Relaxed crystal structures

TaV2C (Cmcm), relaxed in r2SCAN:
{"group": "Cmcm", "cell": {"a": 3.077, "b": 8.836, "c": 6.934}, "sites": [["Ta", "4c", 0, 0.044, 0.25], ["V", "8f", 0, 0.3432, 0.0565], ["C", "4c", 0, 0.7577, 0.25]]}

Nd2CoC (Immm), relaxed in r2SCAN:
{"group": "Immm", "cell": {"a": 3.662, "b": 3.683, "c": 13.625}, "sites": [["Nd", "4i", 0, 0, 0.371], ["Co", "2a", 0, 0, 0], ["C", "2b", 0, 0.5, 0.5]]}

Lu2CBi (P63/mmc), relaxed in r2SCAN:
{"group": "P6_3/mmc", "cell": {"a": 3.589, "c": 14.986}, "sites": [["Lu", "4f", "1/3", "2/3", 0.584], ["C", "2a", 0, 0, 0], ["Bi", "2c", "1/3", "2/3", 0.25]]}

Th2PbC (R-3m), relaxed in r2SCAN:
{"group": "R-3m", "cell": {"a": 3.768, "c": 24.948}, "sites": [["Th", "6c", 0, 0, 0.224], ["Pb", "3a", 0, 0, 0], ["C", "3b", 0, 0, 0.5]]}

Th2PbC (P63/mmc), relaxed in r2SCAN:
{"group": "P6_3/mmc", "cell": {"a": 3.759, "c": 16.767}, "sites": [["Th", "4f", "1/3", "2/3", 0.5858], ["Pb", "2c", "1/3", "2/3", 0.25], ["C", "2a", 0, 0, 0]]}

Tm2MgC (R-3m), relaxed in r2SCAN:
{"group": "R-3m", "cell": {"a": 3.501, "c": 25.309}, "sites": [["Tm", "6c", 0, 0, 0.2187], ["Mg", "3a", 0, 0, 0], ["C", "3b", 0, 0, 0.5]]}

TaV2C (P63/mmc), relaxed in r2SCAN:
{"group": "P6_3/mmc", "cell": {"a": 2.875, "c": 14.229}, "sites": [["V", "4f", "1/3", "2/3", 0.5801], ["Ta", "2c", "1/3", "2/3", 0.25], ["C", "2a", 0, 0, 0]]}
